Relaxed structures: P21/m HfTe3(001) on I4/mmm NbPd3(001)

2 cells of HfTe3(001) on 3 of NbPd3(001), with [010] along [100]; the film is strained by −0.9% and −1.0% in the plane and +0.7% along its normal. The learned potential PET-MAD placed the film on the substrate, for up to three pairs of terminations. DFT then relaxed up to 6 Å on each side of the interface, with the rest of the substrate held and the rest of the film rigid, and the same atoms of each slab alone.

The interface (8 Hf, 9 Nb, 27 Pd and 24 Te atoms), relaxed in r2SCAN+rVV10:
68
Lattice="3.8963 0 0 0 11.689 0 0 0 43.2" pbc="T T F"
Pd 1.95 0.003 6.933
Pd 0.002 1.951 6.934
Pd 1.95 3.899 6.933
Pd 0.002 5.847 6.934
Pd 1.95 7.795 6.933
Pd 0.002 9.743 6.934
Nb 0.003 0.004 8.781
Pd 1.947 1.95 8.801
Nb 0.003 3.9 8.781
Pd 1.947 5.847 8.801
Nb 0.003 7.796 8.781
Pd 1.947 9.743 8.801
Pd 1.95 0 10.808
Pd 0.002 1.949 10.809
Pd 1.95 3.897 10.808
Pd 0.002 5.845 10.809
Pd 1.95 7.793 10.808
Pd 0.002 9.741 10.809
Nb 1.938 1.926 12.762
Pd 3.877 3.894 12.762
Nb 1.939 5.86 12.762
Pd 0.001 7.813 12.806
Nb 1.957 9.741 12.817
Pd 0.001 11.662 12.811
Pd 1.905 3.887 14.719
Pd 3.861 1.945 14.757
Pd 3.869 5.839 14.754
Pd 1.945 7.781 14.829
Pd 0.019 9.728 14.845
Pd 1.947 11.683 14.845
Nb 3.808 3.887 16.601
Nb 3.864 0.06 16.822
Pd 1.855 1.917 16.808
Pd 1.899 5.862 16.776
Nb 0 7.709 16.837
Pd 2.083 9.698 16.862
Te 1.774 3.962 18.647
Te 0.382 9.799 18.795
Te 3.182 1.035 19.561
Te 3.439 6.739 19.62
Hf 1.278 11.417 21.246
Hf 1.464 5.642 21.323
Te 1.357 2.802 22.293
Te 1.427 8.629 22.301
Te 3.387 5.755 23.422
Te 3.257 11.588 23.374
Hf 3.334 2.857 24.532
Hf 3.334 8.701 24.532
Te 1.389 1.417 26.186
Te 1.382 4.274 26.214
Te 1.389 7.262 26.186
Te 1.382 10.118 26.214
Te 3.33 5.769 29.598
Te 3.33 11.614 29.598
Te 3.337 2.768 29.655
Te 3.337 8.612 29.655
Hf 1.385 1.325 31.297
Hf 1.385 7.17 31.297
Te 1.386 4.258 32.478
Te 1.386 10.102 32.478
Te 3.334 1.329 33.497
Te 3.334 7.173 33.497
Hf 3.335 4.26 34.671
Hf 3.335 10.104 34.671
Te 1.39 2.836 36.346
Te 1.385 5.678 36.342
Te 1.39 8.681 36.346
Te 1.385 11.522 36.342

The strained slab of P21/m HfTe3(001) alone (8 Hf and 24 Te atoms), relaxed in r2SCAN+rVV10:
32
Lattice="3.8963 0 0 0 11.689 0 0 0 30.24" pbc="T T F"
Te 3.068 1.194 6.683
Te 3.071 4.247 6.667
Te 3.068 7.038 6.682
Te 3.071 10.091 6.668
Hf 1.122 5.638 8.395
Hf 1.122 11.483 8.396
Te 1.121 2.719 9.555
Te 1.121 8.563 9.555
Te 3.07 5.639 10.571
Te 3.07 11.483 10.571
Hf 3.07 2.719 11.743
Hf 3.07 8.564 11.743
Te 1.125 1.28 13.396
Te 1.118 4.136 13.424
Te 1.125 7.124 13.396
Te 1.118 9.98 13.424
Te 3.066 5.631 16.808
Te 3.066 11.476 16.808
Te 3.072 2.63 16.865
Te 3.072 8.475 16.865
Hf 1.121 1.187 18.508
Hf 1.121 7.032 18.508
Te 1.121 4.12 19.689
Te 1.121 9.964 19.689
Te 3.07 1.191 20.707
Te 3.07 7.035 20.707
Hf 3.07 4.122 21.882
Hf 3.07 9.966 21.882
Te 1.125 2.698 23.556
Te 1.121 5.54 23.552
Te 1.125 8.543 23.556
Te 1.121 11.384 23.552

The interface (8 Hf, 9 Nb, 27 Pd and 24 Te atoms), relaxed in r2SCAN+rVV10:
68
Lattice="3.8963 0 0 0 11.689 0 0 0 43.2" pbc="T T F"
Pd 3.894 0.004 6.971
Nb 1.949 1.952 7.03
Pd 3.894 3.901 6.971
Nb 1.949 5.848 7.03
Pd 3.894 7.797 6.971
Nb 1.949 9.745 7.03
Pd 1.949 0.001 8.945
Pd 0.002 1.949 8.946
Pd 1.949 3.897 8.945
Pd 0.002 5.846 8.946
Pd 1.949 7.793 8.945
Pd 0.002 9.742 8.946
Pd 1.949 1.95 10.948
Pd 1.949 5.846 10.948
Pd 1.949 9.742 10.948
Nb 3.892 0.002 10.985
Nb 3.892 3.899 10.985
Nb 3.892 7.795 10.985
Pd 1.936 0 12.936
Pd 3.882 1.947 12.938
Pd 1.932 3.898 12.938
Pd 3.882 5.849 12.938
Pd 1.936 7.796 12.936
Pd 3.884 9.743 12.936
Nb 1.927 1.955 14.975
Pd 3.867 3.898 14.956
Nb 1.927 5.841 14.974
Pd 3.88 7.811 14.966
Nb 1.932 9.742 14.967
Pd 3.88 11.674 14.966
Pd 1.943 7.809 16.849
Pd 1.943 11.676 16.849
Pd 3.89 1.952 16.851
Pd 1.932 3.898 16.905
Pd 3.89 5.844 16.851
Pd 0.001 9.742 16.91
Te 1.32 2.442 19.312
Te 1.32 5.36 19.311
Te 1.508 8.294 19.463
Te 1.508 11.198 19.465
Hf 3.324 3.901 21.033
Hf 3.424 9.745 21.094
Te 3.361 0.994 22.22
Te 3.361 6.812 22.219
Te 1.374 3.901 23.203
Te 1.455 9.745 23.251
Hf 1.414 0.98 24.412
Hf 1.414 6.825 24.412
Te 3.359 2.397 26.093
Te 3.365 5.385 26.065
Te 3.359 8.241 26.093
Te 3.365 11.229 26.065
Te 1.417 0.891 29.534
Te 1.41 3.893 29.477
Te 1.417 6.736 29.534
Te 1.41 9.737 29.477
Hf 3.362 5.293 31.177
Hf 3.362 11.137 31.177
Te 3.362 2.381 32.358
Te 3.362 8.226 32.358
Te 1.415 5.296 33.376
Te 1.415 11.141 33.376
Hf 1.415 2.383 34.551
Hf 1.415 8.227 34.551
Te 3.366 0.959 36.225
Te 3.361 3.801 36.221
Te 3.366 6.804 36.225
Te 3.361 9.645 36.221
